Relaxed structures: R-3m NaTmS2(0001) on P63mc ZnO(0001)A

6 cells of NaTmS2(0001) on 8 of ZnO(0001)A, with [1-100] along [11-20]; the film is strained by −4.2% and −4.2% in the plane and +3.4% along its normal. The learned potential PET-MAD placed the film on the substrate, for up to three pairs of terminations. DFT then relaxed up to 6 Å on each side of the interface, with the rest of the substrate held and the rest of the film rigid, and the same atoms of each slab alone.

The interface (18 Na, 72 O, 36 S, 18 Tm and 72 Zn atoms), relaxed in r2SCAN+rVV10:
216
Lattice="6.4641 0 0 0 11.1961 0 0 0 56" pbc="T T F"
Zn 4.852 2.805 6.525
Zn 1.62 8.403 6.525
O 1.618 0.936 7.441
O 4.848 1.049 7.358
O 3.323 3.683 7.362
O 6.37 3.686 7.36
O 4.85 6.534 7.441
O 1.616 6.647 7.358
O 0.091 9.281 7.362
O 3.138 9.284 7.36
Zn 1.617 4.669 7.763
Zn 4.849 10.267 7.763
Zn 0.112 1.801 8.134
Zn 3.119 1.805 8.132
Zn 4.846 4.797 8.137
Zn 3.344 7.399 8.134
Zn 6.351 7.403 8.132
Zn 1.614 10.395 8.137
O 1.617 4.664 9.837
O 4.849 10.262 9.837
O 3.227 1.868 10.08
O 6.459 1.868 10.079
O 4.847 4.663 10.08
O 3.227 7.466 10.079
O 6.46 7.466 10.08
O 1.615 10.261 10.08
Zn 4.846 0.889 10.627
Zn 0.038 3.752 10.629
Zn 3.193 3.752 10.63
Zn 1.614 6.487 10.627
Zn 3.27 9.35 10.629
Zn 6.425 9.35 10.63
Zn 1.614 0.933 10.672
Zn 4.846 6.531 10.672
O 1.616 0.933 12.614
O 4.848 0.933 12.614
O 0 3.732 12.614
O 3.232 3.732 12.614
O 1.616 6.531 12.614
O 4.848 6.531 12.614
O 0 9.33 12.614
O 3.232 9.33 12.614
Zn 0 1.866 13.239
Zn 3.232 1.866 13.239
Zn 1.616 4.665 13.239
Zn 4.848 4.665 13.239
Zn 0 7.464 13.239
Zn 3.232 7.464 13.239
Zn 1.616 10.263 13.239
Zn 4.848 10.263 13.239
O 0 1.866 15.215
O 3.232 1.866 15.215
O 1.616 4.665 15.215
O 4.848 4.665 15.215
O 0 7.464 15.215
O 3.232 7.464 15.215
O 1.616 10.263 15.215
O 4.848 10.263 15.215
Zn 1.616 0.933 15.84
Zn 4.848 0.933 15.84
Zn 0 3.732 15.84
Zn 3.232 3.732 15.84
Zn 1.616 6.531 15.84
Zn 4.848 6.531 15.84
Zn 0 9.33 15.84
Zn 3.232 9.33 15.84
O 1.616 0.933 17.816
O 4.848 0.933 17.816
O 0 3.732 17.816
O 3.232 3.732 17.816
O 1.616 6.531 17.816
O 4.848 6.531 17.816
O 0 9.33 17.816
O 3.232 9.33 17.816
Zn 0 1.866 18.441
Zn 3.232 1.866 18.441
Zn 1.616 4.665 18.441
Zn 4.848 4.665 18.441
Zn 0 7.464 18.441
Zn 3.232 7.464 18.441
Zn 1.616 10.263 18.441
Zn 4.848 10.263 18.441
O 0 1.866 20.417
O 3.232 1.866 20.417
O 1.616 4.665 20.417
O 4.848 4.665 20.417
O 0 7.464 20.417
O 3.232 7.464 20.417
O 1.616 10.263 20.417
O 4.848 10.263 20.417
Zn 1.616 0.933 21.042
Zn 4.848 0.933 21.042
Zn 0 3.732 21.042
Zn 3.232 3.732 21.042
Zn 1.616 6.531 21.042
Zn 4.848 6.531 21.042
Zn 0 9.33 21.042
Zn 3.232 9.33 21.042
O 1.616 0.933 23.018
O 4.848 0.933 23.018
O 0 3.732 23.018
O 3.232 3.732 23.018
O 1.616 6.531 23.018
O 4.848 6.531 23.018
O 0 9.33 23.018
O 3.232 9.33 23.018
Zn 0 1.866 23.643
Zn 3.232 1.866 23.643
Zn 1.616 4.665 23.643
Zn 4.848 4.665 23.643
Zn 0 7.464 23.643
Zn 3.232 7.464 23.643
Zn 1.616 10.263 23.643
Zn 4.848 10.263 23.643
O 3.23 1.829 25.605
O 0.023 1.898 25.606
O 1.615 4.591 25.582
O 4.796 4.643 25.606
O 3.29 7.544 25.584
O 1.592 10.297 25.603
O 4.812 10.302 25.6
O 0.036 7.418 25.681
Zn 1.813 6.413 26.124
Zn 4.782 6.473 26.201
Zn 6.424 9.424 26.211
Zn 1.609 0.961 26.291
Zn 4.877 0.973 26.291
Zn 3.205 3.661 26.332
Zn 6.439 3.75 26.323
Zn 3.21 9.406 26.314
Zn 0.177 7.279 27.878
O 1.849 6.508 28.088
O 4.971 1.108 28.204
O 3.211 3.608 28.248
O 6.327 3.857 28.236
O 6.433 9.185 28.155
O 3.06 9.393 28.238
O 1.602 0.939 28.297
O 4.865 6.568 28.259
Zn 3.238 7.583 28.809
Zn 1.451 10.258 28.829
Zn 3.297 1.794 28.854
Zn 0.05 2.043 28.858
Zn 4.702 4.655 28.855
Na 4.785 10.395 29.139
Na 1.596 4.685 29.308
Na 5.871 8.089 30.029
S 3.724 0.799 31.195
S 0.552 2.623 31.212
S 3.802 4.55 31.23
S 0.558 10.118 31.224
S 3.669 8.197 31.26
S 0.555 6.309 31.382
Tm 4.852 2.641 32.724
Tm 1.608 0.783 32.783
Tm 1.635 4.469 32.828
Tm 4.809 10.131 32.768
Tm 4.841 6.337 32.861
Tm 1.587 8.216 32.863
S 5.907 0.767 34.316
S 2.715 2.612 34.349
S 2.689 10.109 34.348
S 5.925 4.461 34.369
S 2.681 6.353 34.402
S 5.881 8.272 34.356
Na 3.762 0.763 36.179
Na 0.529 2.629 36.179
Na 3.762 4.495 36.179
Na 0.529 6.361 36.179
Na 3.762 8.227 36.179
Na 0.529 10.093 36.179
S 1.607 0.763 38.003
S 4.839 2.629 38.003
S 1.607 4.495 38.003
S 4.839 6.361 38.003
S 1.607 8.227 38.003
S 4.839 10.093 38.003
Tm 5.917 0.762 39.566
Tm 2.685 2.628 39.566
Tm 5.917 4.495 39.566
Tm 2.685 6.361 39.566
Tm 5.917 8.227 39.566
Tm 2.685 10.093 39.566
S 3.762 0.762 41.13
S 0.53 2.628 41.13
S 3.762 4.494 41.13
S 0.53 6.36 41.13
S 3.762 8.226 41.13
S 0.53 10.092 41.13
Na 1.607 0.763 42.953
Na 4.839 2.629 42.953
Na 1.607 4.495 42.953
Na 4.839 6.361 42.953
Na 1.607 8.227 42.953
Na 4.839 10.093 42.953
S 5.908 0.763 44.764
S 2.692 2.628 44.751
S 5.908 4.495 44.764
S 2.692 6.36 44.751
S 5.908 8.227 44.764
S 2.692 10.092 44.751
Tm 3.747 0.759 46.364
Tm 0.545 2.626 46.36
Tm 3.747 4.491 46.364
Tm 0.545 6.358 46.36
Tm 3.747 8.223 46.364
Tm 0.545 10.09 46.36
S 1.631 0.762 47.955
S 4.817 2.628 47.982
S 1.631 4.495 47.955
S 4.817 6.36 47.982
S 1.631 8.227 47.955
S 4.817 10.092 47.982
Na 5.94 0.761 49.411
Na 5.94 4.493 49.411
Na 5.94 8.225 49.411

The strained slab of R-3m NaTmS2(0001) alone (18 Na, 36 S and 18 Tm atoms), relaxed in r2SCAN+rVV10:
72
Lattice="6.4641 0 0 0 11.1961 0 0 0 33.6" pbc="T T F"
Na 1.704 4.497 6.963
Na 5.894 0.838 7.088
Na 5.894 8.156 7.088
S 3.735 0.772 8.528
S 0.556 2.677 8.541
S 0.556 6.318 8.541
S 3.735 8.222 8.528
S 0.543 10.095 8.49
S 3.763 4.497 8.566
Tm 1.621 0.766 10.074
Tm 4.828 2.635 10.07
Tm 4.828 6.359 10.07
Tm 1.621 8.228 10.074
Tm 4.82 10.095 10.069
Tm 1.629 4.497 10.198
S 5.925 0.763 11.621
S 5.925 8.232 11.622
S 2.679 10.095 11.632
S 2.693 2.607 11.668
S 5.902 4.497 11.66
S 2.693 6.388 11.668
Na 3.765 0.765 13.472
Na 0.533 2.631 13.472
Na 3.765 4.497 13.472
Na 0.533 6.363 13.472
Na 3.765 8.229 13.472
Na 0.533 10.095 13.472
S 1.61 0.765 15.296
S 4.842 2.631 15.296
S 1.61 4.497 15.296
S 4.842 6.363 15.296
S 1.61 8.229 15.296
S 4.842 10.095 15.296
Tm 5.92 0.765 16.859
Tm 2.688 2.631 16.859
Tm 5.92 4.497 16.859
Tm 2.688 6.363 16.859
Tm 5.92 8.229 16.859
Tm 2.688 10.095 16.859
S 3.765 0.765 18.423
S 0.533 2.631 18.423
S 3.765 4.497 18.423
S 0.533 6.363 18.423
S 3.765 8.229 18.423
S 0.533 10.095 18.423
Na 1.61 0.765 20.246
Na 4.842 2.631 20.246
Na 1.61 4.497 20.246
Na 4.842 6.363 20.246
Na 1.61 8.229 20.246
Na 4.842 10.095 20.246
S 2.695 2.631 22.044
S 2.695 6.363 22.044
S 2.695 10.095 22.044
S 5.911 0.766 22.057
S 5.911 4.498 22.057
S 5.911 8.23 22.057
Tm 3.75 0.762 23.657
Tm 0.548 2.628 23.653
Tm 3.75 4.494 23.657
Tm 0.548 6.36 23.653
Tm 3.75 8.226 23.657
Tm 0.548 10.092 23.653
S 1.634 0.765 25.248
S 1.634 4.497 25.248
S 1.634 8.229 25.248
S 4.82 2.63 25.275
S 4.82 6.362 25.275
S 4.82 10.094 25.275
Na 5.943 0.763 26.704
Na 5.943 4.495 26.704
Na 5.943 8.227 26.704

The interface (18 Na, 72 O, 36 S, 18 Tm and 72 Zn atoms), relaxed in r2SCAN+rVV10:
216
Lattice="6.4641 0 0 0 11.1961 0 0 0 57.6" pbc="T T F"
O 1.612 0.902 6.715
O 6.432 3.749 6.72
O 3.259 3.75 6.718
O 4.845 6.5 6.715
O 0.027 9.348 6.718
O 3.2 9.347 6.72
Zn 4.846 4.667 7.224
Zn 1.614 10.265 7.224
Zn 0.236 2.005 7.296
Zn 2.99 2.005 7.293
Zn 1.613 4.393 7.286
Zn 3.468 7.602 7.296
Zn 6.222 7.603 7.293
Zn 4.845 9.991 7.286
O 3.242 1.861 9.232
O 6.452 1.861 9.236
O 1.615 4.678 9.229
O 0.01 7.459 9.232
O 3.22 7.459 9.236
O 4.848 10.276 9.229
O 4.847 4.666 9.273
O 1.615 10.264 9.273
Zn 1.615 0.912 9.872
Zn 4.846 0.931 9.875
Zn 3.249 3.742 9.87
Zn 6.445 3.743 9.871
Zn 1.614 6.529 9.875
Zn 4.847 6.51 9.872
Zn 0.017 9.341 9.87
Zn 3.213 9.341 9.871
O 1.616 0.933 11.841
O 4.848 0.933 11.841
O 0 3.732 11.841
O 3.232 3.732 11.841
O 1.616 6.531 11.841
O 4.848 6.531 11.841
O 0 9.33 11.841
O 3.232 9.33 11.841
Zn 0 1.866 12.467
Zn 3.232 1.866 12.467
Zn 1.616 4.665 12.467
Zn 4.848 4.665 12.467
Zn 0 7.464 12.467
Zn 3.232 7.464 12.467
Zn 1.616 10.263 12.467
Zn 4.848 10.263 12.467
O 0 1.866 14.442
O 3.232 1.866 14.442
O 1.616 4.665 14.442
O 4.848 4.665 14.442
O 0 7.464 14.442
O 3.232 7.464 14.442
O 1.616 10.263 14.442
O 4.848 10.263 14.442
Zn 1.616 0.933 15.068
Zn 4.848 0.933 15.068
Zn 0 3.732 15.068
Zn 3.232 3.732 15.068
Zn 1.616 6.531 15.068
Zn 4.848 6.531 15.068
Zn 0 9.33 15.068
Zn 3.232 9.33 15.068
O 1.616 0.933 17.043
O 4.848 0.933 17.043
O 0 3.732 17.043
O 3.232 3.732 17.043
O 1.616 6.531 17.043
O 4.848 6.531 17.043
O 0 9.33 17.043
O 3.232 9.33 17.043
Zn 0 1.866 17.669
Zn 3.232 1.866 17.669
Zn 1.616 4.665 17.669
Zn 4.848 4.665 17.669
Zn 0 7.464 17.669
Zn 3.232 7.464 17.669
Zn 1.616 10.263 17.669
Zn 4.848 10.263 17.669
O 0 1.866 19.644
O 3.232 1.866 19.644
O 1.616 4.665 19.644
O 4.848 4.665 19.644
O 0 7.464 19.644
O 3.232 7.464 19.644
O 1.616 10.263 19.644
O 4.848 10.263 19.644
Zn 1.616 0.933 20.27
Zn 4.848 0.933 20.27
Zn 0 3.732 20.27
Zn 3.232 3.732 20.27
Zn 1.616 6.531 20.27
Zn 4.848 6.531 20.27
Zn 0 9.33 20.27
Zn 3.232 9.33 20.27
O 1.616 0.933 22.245
O 4.848 0.933 22.245
O 0 3.732 22.245
O 3.232 3.732 22.245
O 1.616 6.531 22.245
O 4.848 6.531 22.245
O 0 9.33 22.245
O 3.232 9.33 22.245
Zn 0 1.866 22.871
Zn 3.232 1.866 22.871
Zn 1.616 4.665 22.871
Zn 4.848 4.665 22.871
Zn 0 7.464 22.871
Zn 3.232 7.464 22.871
Zn 1.616 10.263 22.871
Zn 4.848 10.263 22.871
O 4.846 4.634 24.815
O 4.846 10.25 24.817
O 3.245 1.829 24.871
O 6.447 1.83 24.873
O 1.615 4.735 24.87
O 3.244 7.436 24.862
O 6.447 7.434 24.862
O 1.614 10.346 24.857
Zn 0.002 3.717 25.382
Zn 3.226 3.715 25.383
Zn 0.004 9.327 25.374
Zn 3.224 9.327 25.376
Zn 4.845 0.873 25.543
Zn 4.845 6.469 25.51
Zn 1.614 6.613 25.543
Zn 1.614 1.012 25.563
O 0.092 3.718 27.341
O 3.132 3.71 27.341
O 0.1 9.338 27.317
O 3.127 9.339 27.32
O 4.844 0.689 27.52
O 4.841 6.246 27.463
O 1.612 1.093 27.704
Zn 1.615 4.776 27.684
O 1.613 6.676 27.66
Zn 1.613 10.384 27.701
Zn 4.841 4.39 28.046
Zn 3.385 7.518 28.134
Zn 6.302 7.514 28.124
Zn 4.846 10.005 28.066
Zn 3.385 1.931 28.2
Zn 6.301 1.936 28.183
O 4.848 8.359 29.14
O 4.846 2.782 29.303
Na 4.903 1.085 31.087
Na 4.901 4.36 31.124
Na 4.929 8.323 31.263
S 2.77 0.871 32.71
S 2.765 4.569 32.723
S 6.024 6.4 32.691
S 2.746 8.315 32.716
S 6.026 10.239 32.688
S 6.059 2.716 32.794
Tm 3.842 6.446 34.238
Tm 0.624 8.318 34.22
Tm 3.844 10.188 34.231
Tm 0.651 0.847 34.282
Tm 3.852 2.718 34.281
Tm 0.648 4.59 34.286
S 4.938 0.839 35.83
S 4.936 4.596 35.833
S 1.7 6.471 35.824
S 4.94 8.318 35.797
S 1.703 10.164 35.82
S 1.708 2.717 35.855
Na 2.782 0.852 37.645
Na 6.014 2.719 37.645
Na 2.782 4.585 37.645
Na 6.014 6.451 37.645
Na 2.782 8.317 37.645
Na 6.014 10.183 37.645
S 0.627 0.852 39.468
S 3.859 2.719 39.468
S 0.627 4.585 39.468
S 3.859 6.45 39.468
S 0.627 8.316 39.468
S 3.859 10.183 39.468
Tm 4.937 0.852 41.032
Tm 1.706 2.718 41.032
Tm 4.937 4.585 41.032
Tm 1.706 6.45 41.032
Tm 4.937 8.316 41.032
Tm 1.706 10.182 41.032
S 2.782 0.852 42.595
S 6.014 2.718 42.595
S 2.782 4.584 42.595
S 6.014 6.45 42.595
S 2.782 8.316 42.595
S 6.014 10.182 42.595
Na 0.627 0.852 44.418
Na 3.859 2.719 44.418
Na 0.627 4.585 44.418
Na 3.859 6.451 44.418
Na 0.627 8.317 44.418
Na 3.859 10.183 44.418
S 4.928 0.853 46.23
S 1.712 2.718 46.217
S 4.928 4.585 46.23
S 1.712 6.45 46.217
S 4.928 8.317 46.23
S 1.712 10.182 46.217
Tm 2.768 0.849 47.83
Tm 6.029 2.716 47.826
Tm 2.768 4.581 47.83
Tm 6.029 6.448 47.826
Tm 2.768 8.313 47.83
Tm 6.029 10.18 47.826
S 0.651 0.852 49.421
S 3.837 2.717 49.447
S 0.651 4.584 49.421
S 3.837 6.45 49.447
S 0.651 8.316 49.421
S 3.837 10.182 49.447
Na 4.96 0.851 50.876
Na 4.96 4.582 50.876
Na 4.96 8.315 50.876
